Relaxed surfaces of Hf9TaTlO21 (P-1)

Miller indices refer to the conventional cell with roughly a = 5.1 Å, b = 5.2 Å, c = 29.7 Å, alpha = 83.9°, beta = 87.3°, gamma = 89.5°. A slab's termination, or an adsorbate's site, needn't be the most stable one. Unless it was free, the lattice is the bulk crystal's, which may come from another functional.

A (-113) slab (54 Hf, 126 O, 6 Ta and 6 Tl atoms), relaxed in r2SCAN with the first 84 atoms held:
192
Lattice="7.2949 0 0 -1.0253 30.9957 0 0 0 27.3376" pbc="T T F"
O 5.606 7.71 11.44
Hf 5.901 3.221 11.509
O 4.009 3.984 11.46
Hf 0.174 6.417 11.496
O 1.225 16.57 11.484
O 0.47 1.962 11.57
O 2.059 5.655 11.571
Hf 4.052 6.084 11.867
O 3.146 10.212 11.916
O 5.073 28.51 11.871
O 4.889 1.403 12.014
O -0.479 19.701 11.969
Hf 5.91 23.828 12.018
O 0.608 24.258 12.314
O 2.197 27.951 12.315
Hf 5.04 9.516 12.434
O 1.442 13.343 12.401
O 4.356 22.202 12.445
Hf 2.493 23.496 12.389
O 5.953 25.929 12.425
Hf 4.061 26.692 12.376
O 5.954 5.262 12.465
O -0.261 9.983 12.616
Hf 3.096 12.194 12.653
Hf 0.649 26.352 12.732
O -0.298 30.563 12.705
Hf 1.606 9.107 12.793
O 5.154 11.666 12.78
Ta -0.126 12.07 12.839
O 3.454 7.833 12.881
O 2.89 17.766 12.932
O 1.431 21.689 12.909
O 1.802 3.41 13.163
O 0.536 7.346 13.301
O -0.515 17.465 13.299
O 2.545 25.535 13.337
Hf 1.603 29.738 13.312
O 6.217 2.858 13.606
Tl 4.861 15.484 13.589
O 3.591 30.154 13.636
O 2.679 0.842 13.702
Hf 0.784 1.598 13.666
O 1.57 11.153 13.678
Tl 1.409 15.512 13.749
O 4.7 19.842 13.66
O 0.053 28.138 13.732
Hf 5.486 29.398 13.672
Hf 4.667 1.257 14.026
O 3.725 5.461 14.001
O 6.785 13.53 14.038
O 5.734 23.65 14.036
O 4.468 27.585 14.174
O 4.838 9.306 14.429
O 3.379 13.229 14.405
Ta 6.396 18.926 14.499
Hf 4.664 21.889 14.545
O 2.816 23.163 14.457
O 6.567 0.432 14.633
Hf 5.62 4.644 14.606
O 1.116 19.33 14.557
Hf 3.173 18.802 14.685
O 6.531 21.013 14.721
O 0.317 5.067 14.913
Hf 3.776 7.5 14.948
O 1.914 8.793 14.893
O 4.828 17.652 14.936
Hf 1.23 21.479 14.904
O 0.316 25.733 14.873
O 4.073 3.044 15.022
Hf 2.209 4.304 14.962
O 5.662 6.738 15.023
Hf 0.36 7.167 15.32
O 1.38 29.593 15.323
O 6.748 11.295 15.369
O 3.124 20.784 15.421
O 1.197 2.486 15.467
Hf 2.217 24.911 15.47
Hf 6.096 24.579 15.842
O 4.21 25.341 15.767
Hf 0.369 27.775 15.828
O 5.799 29.034 15.768
O 5.044 14.426 15.854
O 0.664 23.285 15.898
O 2.26 27.012 15.877
O 2.414 12.164 7.891
O 0.41 23.819 7.993
O 6.864 9.278 8.356
O 5.081 11.831 8.447
O 4.276 23.417 8.367
O 1.413 27.395 8.371
O 3.325 9.188 8.679
Hf 2.201 23.014 8.668
O 5.756 26.755 8.786
Hf 0.402 25.839 8.905
O 0.769 21.433 8.959
Hf 6.247 22.492 9.035
Hf 1.363 8.618 9.144
Ta 3.294 11.267 9.099
O 2.352 24.946 9.122
O 3.441 29.523 9.314
Hf 6.618 11.052 9.394
O 5.069 20.926 9.396
Hf 4.362 25.31 9.397
O -0.16 7.014 9.459
Hf 5.322 8.019 9.451
O 5.403 2.314 9.737
O 1.364 10.538 9.694
Tl 4.936 14.482 9.65
O 4.056 6.579 9.854
O 6.147 24.398 9.946
Hf 5.232 28.703 9.885
O -0.012 29.212 9.868
Tl 1.423 14.391 9.955
O 3.351 16.396 10.003
O 2.512 1.63 10.073
Hf 1.881 28.357 10.093
Hf 4.508 0.68 10.209
O 5.415 30.784 10.173
O 5.311 9.941 10.345
O 1.093 18.73 10.268
O 3.715 27.081 10.308
O 3.364 12.572 10.575
O 2.283 22.578 10.572
Hf 1.109 0.19 10.68
O 0.173 4.35 10.683
O 0.747 26.577 10.719
O 1.36 8.182 11.031
O -0.405 12.309 10.966
Ta 2.773 17.795 11.043
O 4.921 18.281 10.97
Hf 1.115 20.782 10.988
O -0.703 22.113 11.036
Hf 1.974 3.541 11.184
O 2.972 19.928 11.183
O 1.886 30.304 11.226
Hf 4.926 20.437 11.311
Hf -0.413 17.82 11.356
O 4.005 24.68 11.381
O 2.265 6.316 15.956
Hf 1.344 10.559 16.027
Hf 6.683 13.176 15.982
O 4.383 0.691 16.112
O 3.297 11.068 16.155
Hf 4.296 27.455 16.153
O 6.973 8.882 16.302
Hf 5.155 10.213 16.35
Ta 3.496 13.2 16.295
O 4.909 22.814 16.306
O 1.349 12.715 16.367
O 6.675 18.687 16.372
O 5.522 4.419 16.619
O 6.096 26.645 16.654
Hf 5.161 30.806 16.658
O 3.987 8.418 16.765
O 2.906 18.424 16.763
O 2.554 3.915 17.029
O 0.958 21.055 16.992
O 5.177 12.266 17.07
Hf 1.762 30.316 17.129
O 0.854 0.212 17.165
Hf 4.388 2.639 17.245
O 2.919 14.599 17.334
O 3.757 29.366 17.264
O 0.122 6.598 17.392
Tl 4.847 16.604 17.383
O 6.281 1.784 17.47
Hf 1.038 2.292 17.452
O 2.214 24.417 17.483
O 4.906 20.457 17.643
O 0.866 28.682 17.6
Tl 1.333 16.513 17.687
Hf 1.908 5.686 17.941
O 1.2 10.07 17.941
Hf -0.349 19.943 17.944
Hf 0.948 22.977 17.887
O 6.43 23.982 17.879
O 2.828 1.472 18.024
O 3.918 6.05 18.216
Ta 2.975 19.729 18.239
Hf 4.906 22.378 18.194
Hf 0.022 8.504 18.303
Hf 5.868 5.157 18.433
O 5.501 9.563 18.379
O 0.513 4.241 18.552
Hf 4.069 7.981 18.67
O 2.944 21.808 18.658
O 1.189 19.165 18.891
O 4.856 3.601 18.967
O 1.994 7.579 18.971
O -0.594 21.718 18.981
O 5.86 7.176 19.345
O 3.856 18.832 19.446

A (111) slab (54 Hf, 126 O, 6 Ta and 6 Tl atoms), relaxed in r2SCAN with the first 80 atoms held:
192
Lattice="7.2376 0 0 -2.0503 29.5892 0 0 0 26.4773" pbc="T T F"
Ta 4.525 17.49 11.145
O 5.983 9.942 11.247
O 2.75 16.849 11.245
O 0.035 24.147 11.157
Hf 4.687 11.613 11.266
O 3.691 19.409 11.35
O -0.653 12.471 11.355
O -0.32 21.541 11.353
O 5.779 7.375 11.479
O 1.768 9.507 11.482
O -1.126 16.445 11.477
O 2.708 12.067 11.587
Hf 0.771 17.303 11.566
O -0.525 18.974 11.584
O 5.423 4.769 11.675
Ta 0.933 11.426 11.686
Hf 3.91 6.428 11.796
O 5.176 2.148 11.945
O 1.055 4.113 11.903
Hf 0.039 5.993 12.017
O 2.762 29.107 12.126
O 1.913 6.762 12.193
Hf 3.289 1.164 12.252
O 2.512 26.475 12.399
O -1.62 28.43 12.356
Hf 6.669 0.724 12.477
O 2.147 23.833 12.586
O 1.31 1.458 12.699
Hf 0.625 25.491 12.708
O 5.033 23.183 12.822
O 3.878 8.274 12.916
O 1.906 21.18 12.855
Hf 4.009 25.053 12.934
Hf 5.721 9.065 13.119
Tl 2.831 14.416 13.14
O 1.457 18.555 13.124
O -1.354 25.792 13.149
O 0.896 16.081 13.183
O 4.374 17.796 13.172
Hf 0 20.243 13.158
O 3.238 3.012 13.328
Hf 1.885 8.561 13.319
O 4.749 11.008 13.305
O 0.989 12.723 13.294
Tl -0.946 14.388 13.337
O 0.428 10.248 13.354
Hf 3.401 19.738 13.358
Hf 5.114 3.751 13.543
O -0.021 7.623 13.622
O 5.245 20.53 13.561
O 4.089 5.621 13.656
Hf 1.26 3.312 13.769
O 0.575 27.345 13.778
O -0.262 4.971 13.892
Hf 2.454 28.08 14
O 3.504 0.374 14.121
O 6.61 2.329 14.078
Hf -1.404 27.64 14.225
O -0.029 22.042 14.284
O 4.31 29.286 14.351
Hf 1.846 22.811 14.46
O 3.946 26.656 14.532
O 0.83 24.691 14.574
Hf 5.213 22.376 14.681
Ta 0.952 17.378 14.791
O 3.699 24.035 14.802
O 2.409 9.83 14.893
Hf 1.113 11.5 14.911
O -0.824 16.737 14.89
O 3.01 12.359 15
O 0.117 19.297 14.995
O 3.344 21.429 14.998
O 2.205 7.262 15.125
O 5.432 9.394 15.128
O 2.538 16.333 15.123
O 6.372 11.954 15.233
Hf 4.435 17.191 15.212
O 3.139 18.862 15.23
O 1.849 4.657 15.32
Ta 4.597 11.314 15.332
O 2.25 17.08 7.133
O -1.147 17.179 7.066
Ta 0.563 17.78 7.659
O 0.237 19.57 7.716
Hf 4.209 17.589 7.854
O 3.382 19.387 7.862
O 2.128 7.803 7.954
O 1.789 5.223 8.071
O 5.519 7.262 8.159
Hf 0.362 6.798 8.33
O 1.504 2.336 8.364
O 4.808 4.633 8.37
Hf 3.585 6.192 8.505
O -0.899 29.408 8.531
O 4.919 1.773 8.67
Hf 6.957 1.362 8.78
O -1.144 26.585 8.822
O 2.046 28.796 8.782
Hf 2.986 0.852 8.95
O -1.542 24.083 8.985
O 1.342 23.402 9.175
Hf 4.306 25.635 9.219
O 2.259 25.99 9.162
Tl -0.994 14.399 9.283
O 5.484 21.271 9.308
O 0.187 8.483 9.39
O 4.273 16.36 9.363
Hf 0.334 25.111 9.376
Hf 2.092 9.416 9.523
O 0.59 17.699 9.507
O 5.133 18.649 9.522
O 4.05 10.177 9.622
Hf 3.652 20.346 9.557
O 1.146 11.113 9.68
Tl 2.558 14.277 9.669
Hf -0.294 19.97 9.74
O 6.847 3.101 9.8
Hf 1.483 3.926 9.791
Hf 5.413 8.644 9.801
O 1.612 20.621 9.922
Hf 4.851 3.515 10.017
O 0.306 5.766 9.994
O 3.62 7.619 10.029
O 4.497 13.145 10.013
O 4.181 27.408 10.208
O 3.241 5.095 10.282
Hf -1.171 28.189 10.252
O 3.027 2.461 10.384
O 6.952 0.437 10.473
Hf 2.193 27.799 10.48
O 3.539 22.206 10.569
Hf 5.423 22.918 10.723
O 0.586 29.444 10.736
O 0.369 26.764 10.844
Hf 1.562 22.521 10.939
O 4.332 24.79 10.952
O 4.79 4.013 15.525
Hf 0.322 6.282 15.538
O 1.516 2.04 15.633
O -0.752 28.949 15.741
Hf 3.7 5.886 15.754
O 5.583 6.598 15.908
Hf 6.93 1.005 15.997
O 2.171 28.367 16.004
O -1.142 26.343 16.094
Hf 3.056 0.615 16.226
O -1.356 23.709 16.195
O 4.942 1.396 16.27
O 5.502 21.185 16.448
O 4.625 15.659 16.465
O 1.578 23.038 16.484
Hf 4.271 25.289 16.46
O 0.273 8.182 16.555
Hf 2.179 8.834 16.737
Hf 3.709 20.16 16.676
Hf 0.402 24.878 16.686
O 2.275 25.702 16.678
Tl -0.673 14.527 16.808
O 0.739 17.691 16.798
Hf 5.471 8.458 16.92
O 5.072 18.627 16.856
O 3.989 10.154 16.955
O 1.295 11.105 16.971
Hf -0.207 19.388 16.955
Hf 1.551 3.693 17.101
O 4.85 12.444 17.115
O 1.698 20.321 17.088
O 3.638 7.533 17.17
Tl 2.878 14.404 17.194
O 6.863 2.814 17.315
Hf 4.816 3.168 17.258
O 0.542 5.401 17.302
O 3.427 4.721 17.492
Hf -1.101 27.952 17.528
O 7.076 0.007 17.695
O 3.028 2.219 17.656
Hf 2.166 27.442 17.698
O 4.204 27.031 17.807
O 0.734 28.985 17.946
Hf 5.537 22.612 17.972
Hf 1.522 22.006 18.147
O 4.314 24.171 18.107
O 0.38 26.468 18.113
O 3.604 21.542 18.318
O 0.096 23.581 18.406
O -0.243 21 18.523
O 5.74 9.417 18.616
Hf 4.913 11.215 18.623
O 1.648 9.234 18.761
Ta 1.322 11.024 18.818
O -0.366 11.724 19.345
O 3.031 11.625 19.411

A (101) slab (54 Hf, 126 O, 6 Ta and 6 Tl atoms), relaxed in r2SCAN:
192
Lattice="5.1698 0 0 -2.1356 29.8868 0 0 0 30.4729" pbc="T T F"
O 3.379 13.112 7.538
O 3.645 7.369 7.838
O 3.808 4.51 7.893
O 4.255 10.248 7.866
O 4.09 1.726 7.953
O 1.549 28.867 8.04
O 2.104 26.159 8.117
O 1.447 23.473 8.178
Tl 0.267 14.47 8.277
O 2.104 20.773 8.271
O 1.343 18.043 8.378
Ta 3.402 11.759 8.705
Hf 2.893 5.945 8.927
Hf -0.397 8.587 8.921
Hf 4.827 3.257 8.981
Hf 3.006 0.552 9.057
Hf 2.729 27.766 9.117
Hf 2.699 22.436 9.239
Hf 0.865 25.103 9.171
Hf 0.804 19.765 9.281
O 1.07 6.944 9.418
O 1.319 4.417 9.724
Hf 2.528 17.203 9.714
O 1.382 1.802 9.77
O 1.848 12.024 9.754
O -0.829 29.044 9.836
O 1.25 9.5 9.883
O -0.596 12.578 9.941
O -0.729 26.389 9.9
O -0.765 21.064 10.027
O -0.87 23.727 9.974
O -1.135 15.932 10.143
O 3.963 9.907 10.342
O -0.986 18.43 10.267
O 3.938 4.64 10.404
O 3.774 7.269 10.391
O 3.907 1.997 10.457
O 1.834 29.241 10.521
O 1.812 23.956 10.636
O 1.769 26.598 10.58
O 1.735 21.332 10.701
O 1.32 16.118 10.826
O 1.701 18.746 10.823
Hf 0.439 11.076 10.937
Hf 0.29 5.933 11.092
Hf 2.386 3.283 11.192
Hf 0.318 0.644 11.252
Hf 2.506 8.703 11.266
Hf 0.257 27.884 11.323
Tl 2.928 13.998 11.44
Hf 3.339 25.236 11.38
Hf 3.273 19.969 11.541
Hf 0.231 22.591 11.455
Ta -0.114 17.105 11.647
O 1.736 5.02 12.205
O 1.019 7.639 12.15
O 0.947 2.38 12.274
O 1.858 10.46 12.311
O -0.356 29.636 12.324
O -1.203 26.99 12.382
O -1.192 21.656 12.541
O -0.38 24.336 12.455
O 4.35 11.453 12.592
O -0.532 18.903 12.611
O 3.794 16.284 12.738
O 3.525 3.323 12.949
O 4.338 6.036 12.878
O 3.687 8.816 12.932
O 4.382 0.668 13.017
O 2.232 25.269 13.133
O 1.371 27.905 13.078
O 1.378 22.631 13.187
O 1.165 17.206 13.253
O 2.134 19.98 13.263
Tl 0.307 13.625 13.831
Hf 2.901 5.086 13.918
Hf -0.055 7.715 13.91
Ta 3.236 10.62 13.863
Hf -0.152 2.437 14.012
Hf 2.875 27.035 14.14
Hf 0.755 29.678 14.071
Hf 0.747 24.389 14.202
Hf 0.657 19.054 14.286
Hf 2.842 21.747 14.289
Hf 2.699 16.483 14.511
O 1.451 6.354 14.783
O 1.416 8.955 14.799
O 1.831 11.542 14.814
O 1.417 1.091 14.913
O 1.34 3.726 14.859
O -0.731 25.684 15.029
O -0.805 28.33 14.976
O -0.804 11.788 15.125
O -0.783 20.351 15.138
O -0.813 23.019 15.105
O 4.103 9.273 15.235
O -0.908 17.672 15.238
O 3.978 6.594 15.335
O 3.999 15.157 15.348
O 3.926 1.261 15.444
O 4.008 3.926 15.368
O 1.864 28.502 15.497
O 1.855 23.219 15.614
O 1.778 25.854 15.56
O 1.364 15.403 15.659
O 1.779 17.99 15.674
O 1.744 20.591 15.69
Hf 0.496 10.462 15.962
Hf 0.353 5.198 16.184
Hf 2.539 7.891 16.187
Hf 2.448 2.556 16.271
Hf -1.816 29.797 16.333
Hf 0.305 27.154 16.401
Hf 3.347 24.508 16.461
Tl 2.888 13.32 16.642
Ta -0.041 16.326 16.61
Hf 3.25 19.23 16.563
Hf 0.294 21.859 16.555
O 1.062 6.965 17.21
O 2.03 9.739 17.219
O 0.963 1.676 17.34
O 1.818 4.314 17.286
O -0.312 28.927 17.395
O -0.492 18.129 17.541
O -0.33 23.622 17.524
O -1.187 26.277 17.455
O -1.143 20.909 17.595
O -0.599 10.661 17.735
O 4.387 5.289 17.932
O 3.727 8.042 17.862
O 4.015 15.492 17.881
O 3.575 2.609 18.018
O 1.416 27.196 18.149
O 2.262 29.842 18.091
O 1.337 16.485 18.162
O 2.248 24.566 18.199
O 2.176 19.306 18.323
O 1.459 21.925 18.268
Ta 3.309 9.84 18.826
Hf -0.078 6.976 18.932
Hf 2.964 4.354 19.018
Tl 0.267 12.947 19.033
Hf 5.026 1.709 19.092
Hf 0.69 18.242 19.206
Hf 2.877 26.301 19.221
Hf 0.803 28.948 19.15
Hf 0.809 23.662 19.281
Hf 2.905 21.012 19.381
Hf 2.757 15.869 19.536
O 1.494 8.199 19.65
O 1.875 10.827 19.647
O 1.383 2.989 19.837
O 1.46 5.613 19.772
O 1.426 0.347 19.893
O -0.712 24.949 20.016
O -0.775 27.591 19.951
O -0.768 17.039 20.131
O -0.579 19.676 20.082
O -0.743 22.305 20.069
O 4.182 8.516 20.206
O 4.33 11.013 20.33
O 3.96 5.881 20.446
O 4.065 3.218 20.499
O 3.791 14.367 20.532
O 3.924 0.556 20.573
O 1.946 17.445 20.59
O 1.889 27.788 20.637
O 1.347 14.921 20.719
O 1.876 22.528 20.749
O 1.813 25.143 20.703
Hf 0.667 9.742 20.759
O 2.125 20.001 21.055
Hf 0.496 4.509 21.234
Hf 2.391 7.18 21.192
Hf 2.331 1.843 21.302
Hf 0.189 26.393 21.416
Hf -1.67 29.066 21.356
Hf 0.303 21 21.546
Hf -1.632 23.688 21.492
Hf 3.592 18.359 21.552
Ta -0.207 15.186 21.768
O 1.852 8.902 22.095
O 1.092 6.172 22.202
Tl 2.928 12.475 22.196
O 1.748 3.472 22.295
O 1.091 0.786 22.356
O -0.49 27.964 22.433
O -0.895 25.219 22.52
O -1.06 16.697 22.607
O -0.45 19.576 22.635
O -0.612 22.435 22.58
O -0.184 13.833 22.934

A (-112) slab (54 Hf, 126 O, 6 Ta and 6 Tl atoms), relaxed in r2SCAN with the first 90 atoms held:
192
Lattice="7.2949 0 0 2.667 30.1114 0 0 0 28.0312" pbc="T T F"
O 5.262 10.399 11.749
O 6.583 17.054 11.767
O 8.048 21.517 11.792
Hf 2.018 3.826 11.925
Hf 6.186 22.808 11.885
O 4.3 23.573 11.897
O 8.765 27.848 11.944
O 3.177 16.713 12.097
O 0.47 2.189 12.155
Hf 5.901 3.447 12.24
Tl 8.553 14.711 12.158
O 5.123 20.954 12.193
O 2.35 25.22 12.199
Hf 7.753 25.984 12.237
O 4.009 4.211 12.278
O 1.236 8.478 12.284
Tl 5.101 14.72 12.32
O 5.889 27.242 12.322
O 3.182 12.719 12.38
O 4.889 1.583 12.533
O 2.059 5.858 12.58
Hf 7.468 6.624 12.593
Hf 4.342 25.605 12.552
O 5.606 7.915 12.686
O 7.071 12.378 12.71
O 8.392 19.033 12.728
Hf 4.052 6.251 12.924
O 3.394 29.793 13.008
O 6.237 24.725 13.059
O 5.954 5.366 13.423
O 3.146 10.346 13.446
Ta 2.793 18.026 13.456
O 2.131 22.772 13.538
Hf 5.295 28.903 13.517
Hf 6.866 17.882 13.627
O 4.808 18.421 13.561
O 8.52 16.711 13.745
Hf 8.356 20.964 13.842
O 3.745 27.265 13.751
Hf 9.178 28.524 13.836
O 1.802 3.446 13.904
Hf 5.04 9.595 13.88
O 2.928 20.074 13.916
O 6.508 22.24 13.9
O 7.283 29.279 13.887
O 2.679 0.832 14.145
O 3.454 7.871 14.131
O 7.034 10.038 14.115
O 8.16 26.665 14.127
Hf 0.784 1.587 14.196
Hf 1.606 9.147 14.19
Hf 4.922 20.516 14.151
O 6.217 2.847 14.28
O 1.442 13.401 14.286
Hf 3.096 12.23 14.404
Hf 4.667 1.208 14.515
O 7.831 7.339 14.493
O 5.154 11.691 14.471
Ta 7.168 12.086 14.575
O 6.816 19.766 14.586
O 4.008 24.746 14.608
O 6.567 0.319 15.023
O 3.725 5.387 14.972
Hf 5.91 23.861 15.108
O 1.57 11.079 15.303
O 2.89 17.734 15.321
O 4.356 22.196 15.346
Hf 2.493 23.488 15.439
Hf 5.62 4.506 15.479
O 7.902 24.253 15.451
O 5.073 28.528 15.498
O 4.073 2.869 15.709
Tl 4.861 15.391 15.712
O 6.779 17.392 15.651
O 8.726 21.633 15.747
Hf 2.209 4.127 15.794
O 7.612 4.891 15.833
O 4.838 9.158 15.838
O 5.953 25.9 15.753
Hf 4.061 26.664 15.792
O 6.785 13.399 15.934
Tl 1.409 15.4 15.874
O 9.492 27.922 15.876
O 1.197 2.263 16.087
O 5.662 6.538 16.134
Hf 3.776 7.303 16.147
Hf 7.944 26.285 16.106
O 1.914 8.595 16.24
O 3.379 13.058 16.264
O 4.7 19.713 16.282
O 4.098 23.673 7.547
O 7.964 23.224 7.873
Hf 5.887 22.787 8.129
O 4.451 21.196 8.227
Tl 5.196 14.361 8.252
O 5.102 27.16 8.345
Hf 2.637 22.238 8.432
O 6.946 16.233 8.614
O 8.755 20.639 8.605
Hf 4.086 25.552 8.695
O 9.443 26.481 8.682
O 6.039 24.644 8.816
Hf 8.054 24.967 9.129
O 4.718 18.376 9.243
O 2.668 12.675 9.521
O 7.134 29.158 9.524
O 2.545 24.012 9.569
O 6.864 9.791 9.767
Ta 6.396 17.361 9.883
O 8.583 17.855 9.908
O 5.968 22.134 9.973
Hf 8.926 28.275 9.996
O 3.68 28.782 10.045
O 3.385 9.617 10.085
O 4.756 16.006 10.078
O 5.22 12.54 10.238
Hf 3.222 17.344 10.221
Hf 4.779 20.31 10.169
O 7.404 26.616 10.233
Hf 5.573 27.908 10.164
O 6.638 19.446 10.255
O 5.398 2.759 10.379
Hf 1.371 9.027 10.439
Hf 8.602 19.927 10.445
O 2.982 21.629 10.371
O 6.443 0.201 10.515
O 2.519 2.048 10.626
O 7.11 7.42 10.602
O 4.435 26.069 10.584
Hf 4.509 1.071 10.656
Hf 5.305 8.458 10.735
Ta 3.376 11.668 10.76
O 4.052 6.966 10.985
Hf 6.697 11.475 10.963
O 7.7 24.1 11.029
Hf 1.109 0.543 11.072
O 1.439 10.917 11.087
O 3.217 19.186 11.082
O 5.582 29.717 11.511
O 7.479 4.667 11.552
Hf 2.32 23.182 11.593
Hf 7.642 6.93 16.438
O 4.38 0.395 16.52
O 2.482 25.444 16.479
O 6.745 10.925 16.949
O 8.523 19.194 16.945
O 2.262 6.012 17.002
O 5.91 23.146 17.046
Hf 8.853 29.569 16.959
Hf 3.265 18.636 17.068
Ta 6.586 18.443 17.272
Hf 4.656 21.653 17.296
O 5.527 4.042 17.447
O 2.852 22.692 17.429
O 7.443 28.063 17.406
Hf 5.453 29.041 17.375
O 3.519 29.91 17.516
Hf 1.36 10.184 17.586
Hf 8.591 21.084 17.592
O 6.98 8.482 17.66
O 4.564 27.353 17.652
O 2.558 3.496 17.798
O 3.324 10.665 17.777
Hf 6.74 12.767 17.811
O 4.742 17.572 17.793
Hf 4.389 2.203 17.867
Hf 5.183 9.801 17.862
O 6.577 20.494 17.946
O 6.282 1.329 17.986
Hf 1.036 1.837 18.035
O 5.206 14.105 17.953
O 3.994 7.978 18.059
O 1.379 12.257 18.123
Ta 3.565 12.751 18.148
O 3.098 20.321 18.264
O 2.828 0.953 18.507
O 7.417 6.099 18.462
O 7.294 17.437 18.51
O 5.244 11.736 18.788
Hf 1.908 5.144 18.902
O 3.923 5.468 19.215
O 0.518 3.63 19.349
Hf 5.876 4.56 19.336
O 1.206 9.473 19.426
O 3.016 13.879 19.417
Hf 7.325 7.874 19.599
O 4.86 2.951 19.686
O 5.511 8.916 19.804
Tl 4.766 15.75 19.779
Hf 4.075 7.325 19.902
O 1.998 6.887 20.158
O 5.863 6.438 20.485

A (-111) slab (54 Hf, 126 O, 6 Ta and 6 Tl atoms), relaxed in r2SCAN:
192
Lattice="7.2949 0 0 -0.9357 29.6454 0 0 0 25.9398" pbc="T T F"
Tl 5.331 15.057 7.088
O 6.45 0.762 7.58
O 4.132 24.233 7.555
O -0.315 16.807 7.705
O 0.75 23.741 7.842
O 5.252 3.208 7.874
O 4.524 21.721 7.919
Hf 4.561 1.42 8.046
Hf 5.957 23.301 8.006
O 2.391 2.534 8.111
O 6.814 10.239 8.218
O 1.538 21.107 8.225
Hf 2.689 22.738 8.278
Hf 0.976 1.017 8.367
O 3.308 10.136 8.449
O 2.452 13.278 8.398
O 2.838 -0.002 8.478
O 4.789 18.829 8.616
O -0.193 7.802 8.693
Hf 1.365 9.452 8.804
O 5.111 12.751 8.819
O 6.113 25.124 8.8
O 5.011 27.628 8.796
O 3.986 7.376 8.95
Hf 4.117 25.894 8.942
Hf 5.308 8.838 8.993
O 2.206 26.815 8.984
O 4.765 16.385 9.102
Ta 6.462 17.768 9.126
O 0.113 4.912 9.203
O 1.326 18.226 9.21
Ta 3.292 12.055 9.332
Hf 0.799 25.329 9.296
Hf 3.263 17.709 9.467
Hf 1.92 3.978 9.587
Hf 6.572 11.728 9.637
O 2.61 24.352 9.635
O 0.37 2.379 9.696
Hf 5.824 3.692 9.722
O 1.344 11.221 9.726
Hf 4.838 20.664 9.731
O 3.916 4.457 9.849
O -0.596 19.775 9.752
O 6.016 22.532 9.783
O 4.892 1.705 9.913
Hf 1.373 20.247 9.989
O -0.254 29.457 10.039
O 3.027 21.931 10.127
O 5.216 10.456 10.306
Hf 1.707 28.514 10.277
O 2 5.947 10.421
Hf 0.135 6.712 10.423
O 1.385 8.573 10.514
O 3.269 19.454 10.493
O 0.147 26.907 10.511
Hf 3.961 6.391 10.703
Hf 5.519 28.065 10.663
O 5.604 8.005 10.851
Tl 1.336 14.733 10.939
O 6.609 17.135 10.933
O 4.559 26.162 10.873
O 3.634 28.827 10.891
O 3.333 12.785 11.101
Tl 5.047 14.971 11.143
O 0.45 24.327 11.084
O 5.85 5.423 11.163
O 2.64 0.793 11.345
O 3.214 16.9 11.277
O 6.779 12.61 11.409
O 1.806 3.374 11.487
O 0.827 21.705 11.503
Hf 0.755 1.531 11.644
Hf 2.376 23.34 11.585
O 6.148 2.788 11.768
O 5.184 21.092 11.755
Hf 6.226 22.955 11.821
Hf 4.611 1.123 11.863
O 4.349 23.672 11.921
O 3.133 10.269 12.027
O 1.152 19.071 12.1
O 6.532 0.182 12.188
O 3.435 7.763 12.247
Hf 4.999 9.489 12.291
O -0.26 9.984 12.384
O 2.385 25.274 12.429
O 1.492 27.931 12.367
O 0.483 7.216 12.465
Hf 1.576 9.031 12.516
Hf 0.486 26.08 12.496
O 5.914 27.264 12.703
O 3.654 5.201 12.769
Ta 2.806 18.005 12.795
O 4.826 18.421 12.807
O 1.395 13.17 12.939
Hf -0.42 17.854 12.865
Hf 4.404 25.603 12.856
O 1.272 16.725 13.001
Hf 5.558 4.291 13.084
O 5.136 11.474 13.133
Ta -0.139 11.889 13.144
Hf 3.087 12.04 13.074
O 4.048 2.631 13.236
O 6.307 24.693 13.171
Hf 2.181 3.814 13.444
Hf 1.091 20.864 13.423
O 0.282 4.621 13.511
O 2.184 22.678 13.475
O 1.175 1.963 13.572
O 2.927 19.911 13.556
Hf 4.963 20.406 13.649
O 6.527 22.131 13.693
O 4.365 0.067 13.751
O 1.515 10.824 13.84
O -0.466 19.626 13.913
O 5.613 6.222 14.019
Hf 3.736 6.939 14.118
Hf 5.35 28.771 14.077
O 4.778 8.802 14.185
O 3.814 27.107 14.172
Hf 1.912 28.363 14.296
Hf 0.291 6.554 14.355
O 1.84 8.189 14.437
O 3.183 17.284 14.53
O 0.861 26.52 14.452
O 0.027 29.101 14.595
O 6.747 12.994 14.663
Tl 4.915 14.924 14.797
O 6.629 17.109 14.839
O 4.112 24.471 14.777
O 2.217 5.567 14.856
O 6.328 1.068 15.048
O 3.352 12.76 15.006
Tl 1.331 15.161 15.001
O 5.403 3.732 15.067
O 4.358 21.889 15.089
Hf 6.001 23.503 15.237
Hf 4.443 1.829 15.277
O 2.52 2.987 15.429
O 6.693 10.441 15.447
O 1.282 21.321 15.426
Hf 2.532 23.183 15.517
O 0.667 23.947 15.519
O 4.746 19.438 15.634
Hf 0.96 1.38 15.663
O 6.935 7.963 15.813
O 2.921 0.437 15.901
Hf 1.294 9.647 15.951
O 5.07 28.189 16.026
O 6.046 25.438 16.09
O 3.946 7.362 16.157
Hf 5.124 9.23 16.209
O 3.263 10.12 16.188
O 1.323 18.673 16.214
Hf 4.138 26.203 16.218
O 2.297 27.515 16.244
O 0.057 5.542 16.305
Hf 3.389 18.166 16.303
Hf 0.747 25.916 16.353
Hf 6.699 12.185 16.472
Hf 1.868 4.566 16.644
Ta 6.67 17.84 16.608
O 1.341 11.668 16.73
O 2.554 24.983 16.737
Ta 3.5 12.126 16.814
O 5.197 13.509 16.838
Hf 4.653 21.056 16.947
O 0.461 3.079 16.955
Hf 5.845 4.001 16.998
O 5.976 22.518 16.99
O 4.951 2.267 17.144
O 3.848 4.77 17.14
O 4.851 17.144 17.121
Hf 1.301 20.442 17.136
O 2.86 22.093 17.247
O 5.173 11.065 17.324
O 0.764 0.251 17.462
O 0.215 16.616 17.541
O 6.654 19.758 17.491
Hf 1.691 28.878 17.573
Hf -0.022 7.156 17.662
O 1.129 8.787 17.715
O 3.148 19.656 17.722
O 0.276 27.36 17.829
Hf 4.005 6.594 17.934
Hf 5.4 28.474 17.894
O 5.438 8.173 18.021
O 1.917 6.153 18.098
O 4.71 26.686 18.066
O 2.982 13.087 18.235
O 5.83 5.662 18.385
O 3.512 29.132 18.36
Tl 4.631 14.838 18.852
